Relaxed crystal structures

DyRu3B2 (P6/mmm), relaxed in PBE:
{"group": "P6/mmm", "cell": {"a": 5.503, "c": 3.024}, "sites": [["Dy", "1a", 0, 0, 0], ["Ru", "3g", 0.5, 0, 0.5], ["B", "2c", "1/3", "2/3", 0]]}

DyCo3B2 (P6/mmm), relaxed in PBE:
{"group": "P6/mmm", "cell": {"a": 5.005, "c": 3.002}, "sites": [["Dy", "1a", 0, 0, 0], ["Co", "3g", 0.5, 0, 0.5], ["B", "2c", "1/3", "2/3", 0]]}

LuOs3B2 (Imma), no spin, relaxed in PBE:
{"group": "Imma", "cell": {"a": 6.083, "b": 9.557, "c": 5.493}, "sites": [["Lu", "4e", 0, 0.25, 0.721], ["Os", "4c", 0.25, 0.25, 0.25], ["Os", "8f", 0.228, 0, 0], ["B", "8h", 0, 0.0839, 0.2743]]}

WCo3B2 (P6/mmm), relaxed in PBE:
{"group": "P6/mmm", "cell": {"a": 4.749, "c": 2.96}, "sites": [["W", "1a", 0, 0, 0], ["Co", "3g", 0.5, 0, 0.5], ["B", "2c", "1/3", "2/3", 0]]}

ReFe3B2 (P6/mmm), relaxed in PBE:
{"group": "P6/mmm", "cell": {"a": 4.93, "c": 2.742}, "sites": [["Re", "1a", 0, 0, 0], ["Fe", "3g", 0.5, 0, 0.5], ["B", "2c", "1/3", "2/3", 0]]}

ReCo3B2 (P6/mmm), relaxed in PBE:
{"group": "P6/mmm", "cell": {"a": 4.756, "c": 2.921}, "sites": [["Re", "1a", 0, 0, 0], ["Co", "3g", 0.5, 0, 0.5], ["B", "2c", "1/3", "2/3", 0]]}

TaCo3B2 (Cmmm), no spin, relaxed in PBE:
{"group": "Cmmm", "cell": {"a": 4.756, "b": 8.267, "c": 5.981}, "sites": [["Ta", "2a", 0, 0, 0], ["Ta", "2d", 0, 0, 0.5], ["Co", "4l", 0, 0.5, 0.2102], ["Co", "8m", 0.25, 0.25, 0.2733], ["B", "4i", 0, 0.3071, 0], ["B", "4j", 0, 0.3786, 0.5]]}
